Relaxed structures: Fm-3m Au(111) on Fm-3m PtIn2(111)

7 cells of Au(111) on 3 of PtIn2(111), with [2-31] along [1-21]; the film is strained by +1.7% and +1.7% in the plane and −2.3% along its normal. The learned potential PET-MAD placed the film on the substrate, for up to three pairs of terminations. DFT then relaxed up to 6 Å on each side of the interface, with the rest of the substrate held and the rest of the film rigid, and the same atoms of each slab alone.

The interface (Au35In24Pt12), relaxed in r2SCAN+rVV10:
71
Lattice="0 7.8221 0 -6.7742 -3.9111 0 0 0 38.4" pbc="T T F"
In -6.769 -1.303 7.073
In -4.511 2.608 7.073
In -2.253 6.519 7.073
Pt -4.511 0 7.908
Pt -6.769 3.911 7.908
Pt -2.253 3.911 7.908
In -6.769 1.305 8.834
In -2.253 1.305 8.834
In -4.511 5.216 8.834
In -6.771 -3.909 10.674
In -4.513 0.002 10.674
In -2.255 3.913 10.674
Pt -4.516 -2.607 11.59
Pt -2.258 1.304 11.59
Pt 0 5.215 11.59
In -2.258 -1.304 12.512
In -4.516 2.607 12.512
In 0 2.607 12.512
In -4.516 -2.607 14.356
In -2.258 1.304 14.356
In 0 5.215 14.356
Pt -6.771 -1.31 15.269
Pt -2.26 -1.295 15.263
Pt -4.529 2.605 15.27
In -4.516 -0.001 16.207
In -0.008 -0.001 16.215
In -2.264 3.914 16.162
In -6.736 -1.313 17.999
In -2.257 -1.303 18.013
In -4.53 2.59 18.011
Pt -2.264 3.922 18.879
Pt -4.499 -0.011 18.972
Pt -0.001 7.797 18.979
In -2.226 1.355 19.657
In -0.02 5.175 19.748
In -4.53 5.176 19.763
Au -6.604 -2.477 21.739
Au -1.681 3.677 21.743
Au -5.409 0.168 21.854
Au -4.573 3.136 21.925
Au -0.646 6.578 21.98
Au -3.424 -1.908 22.087
Au -2.7 0.891 22.186
Au -0.346 4.777 24.176
Au -5.202 -1.362 24.26
Au -4.301 1.465 24.335
Au -1.256 2.049 24.261
Au -6.14 3.728 24.286
Au -3.222 4.183 24.289
Au -2.25 -0.807 24.37
Au -3.896 -0.237 26.584
Au -0.992 0.322 26.584
Au -5.831 1.998 26.584
Au -2.928 2.557 26.584
Au -0.025 3.115 26.584
Au -4.863 4.792 26.584
Au -1.96 5.35 26.584
Au -6.474 -2.473 28.895
Au -3.571 -1.914 28.895
Au -5.506 0.321 28.895
Au -2.603 0.879 28.895
Au -4.539 3.114 28.895
Au -1.635 3.673 28.895
Au -0.668 6.467 28.895
Au -5.186 -1.355 31.258
Au -2.283 -0.796 31.258
Au -4.219 1.438 31.258
Au -1.315 1.997 31.258
Au -6.154 3.673 31.258
Au -3.251 4.232 31.258
Au -0.348 4.791 31.258

The strained slab of Fm-3m Au(111) alone (Au35), relaxed in r2SCAN+rVV10:
35
Lattice="0 7.8221 0 -6.7742 -3.9111 0 0 0 22.4" pbc="T T F"
Au -6.499 -2.492 6.575
Au -3.595 -1.933 6.575
Au -5.532 0.302 6.574
Au -2.63 0.862 6.574
Au -4.564 3.096 6.574
Au -1.66 3.655 6.574
Au -0.692 6.448 6.574
Au -5.203 -1.374 8.903
Au -2.3 -0.814 8.902
Au -4.236 1.42 8.903
Au -1.332 1.979 8.903
Au -6.171 3.655 8.903
Au -3.267 4.214 8.903
Au -0.364 4.772 8.903
Au -3.904 -0.259 11.2
Au -1 0.3 11.2
Au -5.839 1.976 11.2
Au -2.936 2.535 11.2
Au -0.033 3.094 11.2
Au -4.871 4.77 11.2
Au -1.968 5.329 11.2
Au -6.482 -2.495 13.51
Au -3.579 -1.936 13.51
Au -5.514 0.299 13.51
Au -2.611 0.858 13.51
Au -4.546 3.093 13.51
Au -1.643 3.651 13.51
Au -0.675 6.445 13.51
Au -5.194 -1.377 15.873
Au -2.291 -0.818 15.873
Au -4.227 1.417 15.873
Au -1.323 1.976 15.873
Au -6.162 3.652 15.873
Au -3.259 4.21 15.873
Au -0.356 4.769 15.873
